Relaxed structures: amorphous Ge42As21Te37

A learned potential made each cell by melting and quenching, and DFT then relaxed it at 0 K.

A cell of the glass, with its volume free (As20Ge41Te36), relaxed in r2SCAN+rVV10:
97
Lattice="14.0862 0 0 0 14.0862 0 0 0 14.0862" pbc="T T T"
As 1.188 3.037 0.083
Ge 6.472 5.543 0.094
Te 9.55 9.701 0.271
Ge 3.773 13.048 0.26
As 1.451 13.781 0.429
Ge 4.401 6.864 0.631
Ge 11.869 10.866 0.676
Te 5.1 3.326 0.806
Te 5.315 9.338 1.106
As 1.545 9.775 1.135
Te 7.875 12.402 1.349
Ge 11.929 4.29 1.352
Ge 7.42 2.392 1.501
As 12.8 0.733 1.633
As 13.496 6.183 1.642
As 0.576 11.937 1.788
Te 7.612 6.26 2.537
Te 4.229 0.025 2.589
Ge 6.822 0.284 2.645
As 10.575 1.022 2.637
Te 3.403 5.916 2.962
As 12.667 10.241 2.97
Ge 8.4 3.878 3.21
As 10.917 3.396 3.417
Ge 0.863 5.035 3.355
Ge 8.509 10.805 3.38
Ge 4.161 10.464 3.532
Te 1.152 2.425 3.671
Te 10.717 8.718 4.216
Te 1.23 12.64 4.201
Ge 3.237 8.195 4.328
As 11.828 6.243 4.452
As 0.772 8.281 4.546
Ge 12.804 12.069 4.687
Te 6.427 10.213 4.922
As 11.31 14.074 4.897
Te 5.044 3.301 5.048
Ge 9.308 12.624 4.952
Te 7.405 0.367 5.221
As 0.076 6.098 5.473
Ge 7.909 3.336 5.629
Ge 3.114 4.9 6.265
As 4.225 1.167 6.394
Te 1.638 1.911 6.395
Te 7.977 6.231 6.401
Te 4.609 7.222 6.393
Ge 10.575 5.782 6.563
Ge 0.861 9.521 6.655
Te 3.104 10.89 6.66
Ge 11.199 9.608 6.77
As 13.103 11.135 6.994
Te 10.517 3.26 7.19
Te 9.058 11.13 7.242
As 7.13 2.444 8.215
Te 11.448 13.85 8.298
Te 13.202 3.603 8.367
Te 11.368 7.539 8.373
Ge 3.811 8.909 8.377
Ge 3.818 4.131 8.568
Ge 7.489 4.883 8.681
As 4.797 1.869 8.773
Te 1.284 8.047 8.768
Te 5.678 12.407 8.761
Ge 6.27 9.675 9.129
Te 1.8 13.598 9.087
Ge 9.669 12.414 9.764
Ge 12.693 1.493 9.859
Te 5.342 5.85 9.852
Te 1.656 4.26 10.03
Ge 8.129 1.394 10.255
Te 11.404 10.51 10.523
Ge 9.055 5.19 10.576
Ge 3.719 12.574 10.56
Ge 10.542 1.921 10.942
Ge 7.251 12.828 11.04
Ge 0.67 0.836 11.058
Te 8.181 7.515 11.354
As 2.973 10.393 11.511
As 0.475 10.882 11.496
Te 13.26 5.943 11.615
Te 6.384 10.232 11.721
Ge 11.055 4.311 11.834
Ge 2.391 2.457 11.937
Te 7.502 3.401 12
Ge 10.411 8.666 12.105
Te 4.821 0.21 12.263
Ge 0.099 13.064 12.572
Te 9.968 13.931 12.6
Te 2.596 6.983 12.817
Ge 12.23 7.579 13.471
Ge 13.77 9.638 13.521
Ge 0.729 5.385 13.758
Ge 9.332 2.534 13.91
Ge 3.424 10.64 13.904
As 12.842 2.505 13.961
Ge 12.104 13.201 13.954
Te 9.992 5.41 14.053

A cell of the glass, with its volume free (As22Ge43Te38), relaxed in r2SCAN+rVV10:
103
Lattice="14.57 0 0 0 14.57 0 0 0 14.57" pbc="T T T"
Ge 13.932 5.847 0.178
Te 1.886 11.814 0.18
Ge 8.036 10.052 0.25
As 11.672 6.925 0.574
Ge 5.707 10.996 0.55
Ge 7.86 2.795 0.664
Te 10.455 3.487 0.751
Te 5.97 13.617 0.804
Te 11.851 14.189 0.79
Ge 12.164 9.392 1.164
As 14.003 3.656 1.339
Ge 10.064 12.412 1.264
Te 1.178 7.369 1.363
Ge 1.922 3.43 1.562
Ge 2.636 1.107 2.081
Ge 10.94 1.483 2.364
Ge 7.956 13.074 2.351
Ge 14.22 9.103 2.573
As 8.661 9.392 2.561
Te 0.31 0.119 2.73
As 10.765 10.614 2.826
Te 7.346 4.923 2.857
As 5.229 10.22 2.903
Ge 11.827 6.298 2.975
Te 3.164 4.976 3.337
Te 8.693 0.713 3.532
As 3.48 11.932 3.45
As 13.491 4.541 3.565
As 7.335 11.131 3.837
Te 4.569 1.048 3.929
Ge 1.442 10.412 3.874
Ge 9.618 5.613 4.026
As 12.461 8.299 4.213
Ge 12.206 2.519 4.329
Ge 0.953 6.166 4.464
Ge 7.234 3.045 4.901
Ge 0.695 14.462 5.264
Ge 3.174 3.35 5.644
Te 8.421 7.291 5.634
Te 14.554 11.91 5.592
Te 10.116 3.602 5.67
Te 1.987 8.624 5.689
Ge 3.144 14.425 5.817
As 4.053 12.133 5.851
Ge 13.495 1.439 6.241
Te 10.838 10.619 6.274
Ge 7.02 13.112 6.268
Te 11.567 14.213 6.328
Te 12.7 6.832 6.444
Te 5.502 4.412 6.62
Te 1.304 4.972 6.969
Ge 10.473 8.141 6.953
Ge 2.118 11.099 7.181
As 8.646 0.239 7.358
Te 7.028 10.806 7.648
Te 2.898 1.418 7.935
Ge 14.417 2.961 8.185
Te 6.232 0.017 8.54
Ge 5.249 2.586 8.709
Te 12.188 4.478 8.718
Te 13.837 9.58 8.671
Ge 11.674 11.053 8.678
As 12.027 13.474 8.869
As 2.491 12.747 9.173
Ge 9.563 13.738 9.333
Ge 9.915 8.082 9.373
Te 3.515 9.155 9.395
Te 8.564 2.879 9.538
Te 7.712 6.708 9.539
Ge 8.285 11.61 9.743
Ge 0.489 14.237 9.656
Te 3.778 5.029 10.464
As 10.162 10.234 10.467
As 11.786 7.096 10.599
As 0.403 7.078 10.936
Ge 0.077 10.54 10.923
As 2.477 11.045 10.853
Ge 9.696 0.99 11.044
Ge 8.65 4.897 11.179
Ge 2.827 7.353 11.189
Ge 12.44 4.069 11.29
Ge 1.748 1.218 11.461
Ge 6.43 2.001 11.517
Ge 6.294 8.723 11.649
Te 13.715 12.827 11.576
Te 12.184 1.527 11.732
Te 6.544 11.552 11.68
Ge 2.024 3.706 11.99
As 10.735 5.572 12.235
Te 4.085 0.152 12.363
Ge 14.516 5.123 12.353
As 12.162 8.461 12.712
As 0.022 8.814 12.656
Te 8.173 0.53 13.09
Te 6.879 4.357 13.061
Ge 3.983 11.08 13.196
Te 4.014 8.377 13.385
Te 8.061 7.826 13.567
As 9.61 11.532 13.628
As 11.957 10.716 13.661
Te 0.41 1.05 13.751
Te 3.368 4.275 14.174
Ge 2.587 14.323 14.528

A cell of the glass, with its volume free (As20Ge41Te36), relaxed in r2SCAN+rVV10:
97
Lattice="14.053 0 0 0 14.053 0 0 0 14.053" pbc="T T T"
Ge 3.059 1.142 0.188
Ge 5.99 11.903 0.205
Te 3.121 12.339 0.16
Ge 11.543 12.962 0.243
Te 6.159 0.581 0.586
Te 10.045 7.367 0.687
As 9.193 11.945 0.698
Ge 10.589 9.938 1.393
As 13.003 10.627 1.375
Te 13.176 4.412 1.485
Te 6.118 4.708 1.672
Ge 4.445 6.944 1.884
Ge 13.866 8.38 1.93
Te 11.588 1.012 2.06
Ge 9.246 2.178 2.142
Te 6.714 9.315 2.155
Ge 2.199 11.617 2.51
Ge 12.092 6.618 2.594
As 2.158 9.058 2.561
Ge 7.532 0.496 2.762
Te 2.203 5.543 2.798
Te 2.914 1.831 2.98
Ge 8.389 7.296 2.971
As 9.135 12.704 3.025
As 0.536 13.278 3.193
As 12.694 11.809 3.514
Ge 5.11 3.302 3.624
Te 9.33 4.152 3.813
Te 4.487 11.937 3.934
Te 10.177 9.273 3.97
Ge 7.945 10.773 3.962
Ge 6.149 1.274 4.667
Te 5.057 7.346 4.713
Ge 3.775 5.066 4.831
Ge 2.774 8.673 4.939
Ge 3.827 0.294 5.09
Ge 12.906 6.902 5.171
As 13.603 10.295 5.393
Te 13.319 4.246 5.478
Ge 10.912 3.247 5.739
As 1.154 12.152 5.767
Te 11.67 0.754 5.958
Ge 3.217 10.843 6.062
Ge 6.919 11.562 6.071
As 8.964 13.021 6.444
Ge 7.661 1.084 6.623
As 11.648 11.028 6.725
Te 1.228 7.507 6.753
As 2.331 5.065 6.88
Te 10.796 6.806 6.882
Te 7.219 5.191 7.066
Ge 8.904 3.182 7.242
Te 7.284 9.133 7.206
As 0.83 1.279 7.743
As 4.645 2.277 7.661
As 4.688 11.662 7.93
Ge 11.07 9.079 8.111
Ge 0.813 12.896 8.07
As 6.277 0.641 8.611
Ge 12.55 12.308 8.627
Ge 11.425 0.474 8.719
Ge 5.43 4.297 8.779
As 5.18 9.415 8.847
As 3.603 5.933 8.866
Te 9.016 12.791 9.017
Ge 2.719 1.996 9.094
Te 13.743 4.825 9.075
Ge 2.751 12.204 9.405
Ge 8.994 9.512 9.581
As 13.497 1.685 9.723
Te 9.731 2.993 9.688
Te 13.035 8.508 9.758
Ge 2.156 4.262 10.029
Te 8.988 6.873 10.426
Ge 7.518 1.716 10.552
Ge 6.747 10.111 10.721
Ge 12.63 10.934 10.691
Te 2.185 10.255 10.975
Te 3.148 0.288 11.055
Te 6.03 3.781 11.246
Ge 0.365 14.022 11.451
Te 12.417 4.741 11.591
Te 6.253 12.503 11.592
Te 11.243 0.17 11.899
Ge 11.26 7.66 11.883
Te 10.359 10.409 11.907
As 0.336 11.594 12.303
Te 4.775 7.301 12.543
Te 2.519 4.347 12.646
Ge 8.443 0.636 12.787
Ge 7.493 6.737 12.803
As 6.635 9.096 12.956
Ge 0.21 5.395 13.343
Te 0.487 7.985 13.452
Ge 11.82 2.459 13.642
Te 9.076 3.251 13.814
Te 0.377 1.01 13.872

A cell of the glass, with its volume free (As22Ge43Te38), relaxed in r2SCAN+rVV10:
103
Lattice="14.3966 0 0 0 14.3966 0 0 0 14.3966" pbc="T T T"
Ge 10.335 0.613 0.05
Ge 6.319 1.271 0.164
Ge 10.884 8.263 0.31
Te 8.302 7.271 0.412
Te 13.917 1.557 0.512
Ge 4.967 12.008 0.547
Te 2.319 11.891 0.581
Te 1.819 6.967 0.806
Te 6.995 3.655 0.983
Te 13.388 10.027 1.011
As 5.552 9.699 1.286
As 9.503 11.226 1.543
Ge 3.491 3.065 1.762
Ge 6.139 13.797 1.809
Ge 0.939 3.084 2.135
Ge 7.934 9.357 2.124
Ge 0.83 14.29 2.233
Te 10.487 3.55 2.327
As 9.784 0.974 2.548
Ge 0.747 8.76 2.521
Te 5.441 6.618 2.73
Ge 2.207 10.665 2.835
As 13.203 12.92 2.781
Ge 11.504 10.409 2.947
Te 14.103 5.193 2.996
Te 11.118 7.712 2.994
Te 4.071 0.344 3.163
Te 8.047 12.694 3.349
As 4.53 10.3 3.511
Ge 5.073 4.101 3.65
Ge 11.816 0.157 3.961
As 0.943 1.635 4.138
Ge 8.674 7.937 4.173
Ge 12.275 3.831 4.251
As 4.121 8.012 4.486
Te 0.778 12.157 4.59
Te 0.139 8.003 4.933
Te 7.682 3.777 5.145
As 13.176 1.789 5.244
Te 3.183 4.809 5.438
Ge 11.793 10.695 5.415
Ge 4.369 13.853 5.6
Ge 3.871 11.396 5.916
Te 10.765 13.081 5.896
Te 11.332 5.525 6.13
Te 6.877 0.009 6.183
Ge 8.508 6.14 6.2
Te 9.699 9.358 6.264
As 6.345 10.923 6.292
Ge 14.129 10.252 6.399
Te 5.914 8.314 6.459
As 2.723 0.836 6.811
Ge 6.414 2.477 6.976
Ge 3.96 2.947 7.031
Te 10.22 1.811 7.614
Te 2.611 7.85 7.972
Te 13.925 13.89 8.101
Te 14.271 4.333 8.179
Ge 10.745 4.297 8.555
Te 12.857 8.207 8.638
Ge 5.699 11.379 8.616
Te 3.073 11.93 8.673
As 3.594 0.089 9.02
Te 8.052 5.445 8.965
As 3.596 4.08 9.188
Ge 0.583 6.675 9.204
Ge 7.098 3.021 9.319
Te 7.132 13.413 9.407
Ge 1.314 0.546 9.785
Ge 1.461 3.047 9.831
As 10.37 12.591 9.842
Ge 12.806 12.394 9.915
Ge 10.433 0.729 9.977
Te 6.117 9.311 10.117
Ge 3.667 8.41 10.279
As 13.621 10.07 10.378
As 5.109 2.899 10.747
Te 10.039 8.105 10.909
As 8.592 1.97 11.155
Te 12.456 1.743 11.289
Ge 11.454 5.691 11.269
Ge 1.214 6.295 11.639
As 3.688 6.496 11.75
Ge 5.778 5.041 11.932
Te 2.369 9.861 12.043
Ge 7.316 12.771 11.974
Ge 13.183 13.702 12.033
As 11.867 9.638 12.138
Ge 10.463 11.698 12.216
Te 1.342 14.035 12.211
Te 1.001 3.79 12.296
Te 9.411 4.147 12.436
Ge 7.761 8.477 12.419
Te 4.809 12.725 12.458
Ge 8.176 0.428 13.148
As 8.358 10.902 13.161
Ge 0.088 7.906 13.271
Ge 3.841 8.236 13.675
As 4.005 1.917 13.92
Te 12.342 6.114 13.887
As 11.738 12.982 13.943
Ge 11.564 2.825 13.961
As 4.707 4.33 14.165

A cell of the glass, with its volume free (As20Ge41Te36), relaxed in r2SCAN+rVV10:
97
Lattice="14.0982 0 0 0 14.0982 0 0 0 14.0982" pbc="T T T"
Ge 3.445 0.203 0.239
Ge 3.663 6.924 0.244
As 1.533 1.784 0.521
Ge 7.208 7.624 0.639
As 3.256 11.912 0.726
Ge 9.775 13.607 0.82
Te 1.401 6.119 1.144
Te 7.942 5.025 1.211
Ge 3.608 3.224 1.397
Te 8.847 9.45 1.399
Te 5.432 1.321 1.53
Ge 10.8 4.999 1.467
Ge 11.779 1.075 1.622
Ge 0.547 8.53 1.718
As 5.072 8.267 1.785
Te 13.149 11.761 1.82
Ge 0.07 1.283 2.539
Te 6.457 11.783 2.64
Ge 1.609 12.105 2.618
Te 12.339 7.668 2.673
Ge 8.253 13.694 3.194
Te 10.047 2.354 3.253
Te 2.171 9.653 3.516
Ge 7.551 5.915 3.65
Ge 5.222 6.65 3.621
Te 14.028 3.707 3.752
Te 3.922 4.406 3.758
Ge 4.666 13.267 4.005
As 0.738 13.825 4.366
Te 9.247 7.688 4.472
Te 10.033 12.199 4.662
As 2.658 1.176 5.03
Ge 11.753 3.066 5.095
Ge 13.069 7.127 5.124
Te 6.768 0.58 5.287
Te 7.726 4.197 5.615
As 1.491 7.093 5.578
As 4.665 11.227 5.582
As 12.523 0.934 5.995
Te 5.061 7.546 6.025
Ge 1.097 3.024 6.133
Ge 0.922 10.942 6.221
As 8.4 10.797 6.28
As 11.775 5.307 6.356
Te 11.824 8.996 6.472
Ge 9.31 6.143 6.599
Ge 6.534 12.387 6.623
Ge 5.189 4.946 6.844
Ge 11.113 13.135 7.105
Ge 2.825 0.058 7.195
As 1.665 5.217 7.24
As 1.601 8.759 7.411
As 3.098 11.759 7.368
As 13.49 2.19 7.829
Ge 13.5 5.643 8.189
Ge 13.502 8.153 8.32
Te 4.704 1.495 8.383
Te 9.694 3.134 8.391
As 7.909 7.327 8.36
Te 13.538 12.182 8.409
Ge 0.785 0.309 8.541
Te 9.78 10.806 8.505
Ge 9.682 0.472 8.757
Ge 6.018 13.386 8.844
Te 6.337 5.433 9.247
Te 5.399 9.534 9.382
As 9.828 7.523 9.924
Ge 4.715 11.915 10.354
As 7.793 13.94 10.382
Te 11.71 0.394 10.474
Ge 13.153 4.97 10.533
Ge 10.822 4.012 10.561
Te 2.061 11.48 10.618
Te 2.348 7.094 10.673
Te 12.914 9.102 10.667
Ge 3.36 4.534 10.837
Ge 1.597 0.13 10.921
Ge 8.423 11.546 11.005
Te 0.978 3.256 11.074
As 9.249 5.63 11.448
Ge 8.844 9.026 11.657
Te 4.006 0.848 11.821
Ge 5.337 9.2 11.969
Ge 10.686 2.147 12.139
Ge 13.734 6.895 12.087
As 6.991 7.489 12.314
As 3.04 8.594 12.686
Te 5.986 11.678 12.728
Te 10.467 12.088 12.71
Te 0.036 13.827 13.068
Te 10.975 6.511 13.253
Ge 1.358 11.502 13.273
Te 4.63 4.676 13.387
Ge 10.597 9.465 13.449
Te 8.596 1.526 13.564
Te 12.314 3.087 14.022
Ge 13.575 9.946 14.011

A cell of the glass, with its volume free (As22Ge43Te38), relaxed in r2SCAN+rVV10:
103
Lattice="14.3903 0 0 0 14.3903 0 0 0 14.3903" pbc="T T T"
Te 7.628 10.686 0.106
Ge 4.072 7.423 0.332
Te 3.7 11.418 0.267
Te 12.641 13.312 0.687
Te 11.297 9.146 0.885
Ge 5.199 14.148 0.898
Te 6.293 6.082 1.034
Ge 1.232 4.07 1.155
As 9.937 4.649 1.206
Te 6.234 2.195 1.518
Ge 9.111 7.116 1.456
Te 2.562 0.629 1.567
Ge 11.503 1.201 1.592
Ge 9.779 11.269 1.635
Ge 1.689 10.297 1.723
Te 14.071 6.274 1.885
Ge 0.738 12.961 2.095
Ge 12.149 4.587 2.338
As 13.395 2.419 2.635
Ge 5.689 9.192 2.627
Te 3.13 8.119 2.745
Ge 13.1 9.849 2.791
Te 6.69 13.115 3.03
As 9.559 1.076 3.161
Ge 9.279 3.57 3.318
Te 3.137 4.343 3.288
Ge 3.475 1.685 3.913
Ge 6.087 1.339 4.076
Ge 5.422 11.212 4.219
Ge 9.203 7.613 4.337
As 12.33 7.989 4.331
Te 9.011 10.329 4.283
Ge 11.51 11.246 4.32
Te 6.953 4.223 4.395
Te 14.266 13.915 4.528
Te 6.386 7.709 4.828
Te 3.072 12.111 4.767
Te 11.174 4.693 4.883
Ge 0.98 4.819 4.9
Ge 12.584 2.437 5.011
As 10.513 1.049 5.375
Ge 0.056 7.27 5.44
Ge 11.833 13.406 5.434
As 1.889 1.726 5.877
Ge 12.254 9.744 6.104
Ge 6.084 9.853 6.352
Te 0.458 9.783 6.555
Ge 7.592 4.942 6.858
Te 3.82 3.129 7.001
As 2.382 5.323 6.958
Te 9.369 6.945 7.09
Ge 3.477 13.044 7.201
As 13.698 2.319 7.288
Te 5.747 14.362 7.422
Ge 1.284 14.164 7.518
Te 3.868 8.958 7.625
Te 13.1 6.33 7.652
As 11.942 12.874 7.864
Ge 0.414 4.443 8.02
As 5.778 6.241 7.96
As 9.441 12.755 7.963
As 11.314 2.679 8.066
Te 8.026 2.767 8.207
As 11.309 8.955 8.225
As 7.372 9.532 8.669
Ge 3.823 11.233 8.884
Ge 9.654 10.563 9.068
Ge 11.53 0.524 9.238
Ge 13.791 8.768 9.272
As 7.428 7.18 9.557
Ge 4.963 0.918 9.787
As 4.67 5.074 9.842
Te 2.321 0.816 9.855
As 9.2 14.289 9.918
Ge 6.198 3.13 10.068
Te 11.074 4.089 10.221
Te 1.878 7.72 10.161
Te 6.111 11.266 10.225
Te 14.19 11.414 10.185
Te 0.917 4.125 10.574
As 13.343 0.599 10.948
As 2.288 11.414 10.878
As 5.528 6.928 11.243
Ge 13.085 2.999 11.4
Te 12.314 7.789 11.389
As 10.175 10.639 11.489
Ge 9.846 13.015 11.926
Ge 2.644 9.303 12.105
Te 5.217 13.923 12.059
Ge 2.526 13.57 12.223
Ge 0.314 6.317 12.268
Ge 8.087 9.334 12.257
Te 7.231 3.192 12.444
Ge 12.694 10.164 12.653
Ge 11.783 14.336 12.734
Ge 6.959 5.755 12.89
Te 9.334 6.927 12.956
Ge 4.895 9.416 13.281
Te 2.797 5.373 13.637
Te 13.107 4.202 13.665
As 10.437 1.793 13.792
Te 0.704 9.028 13.883
Te 8.642 14.143 14.004
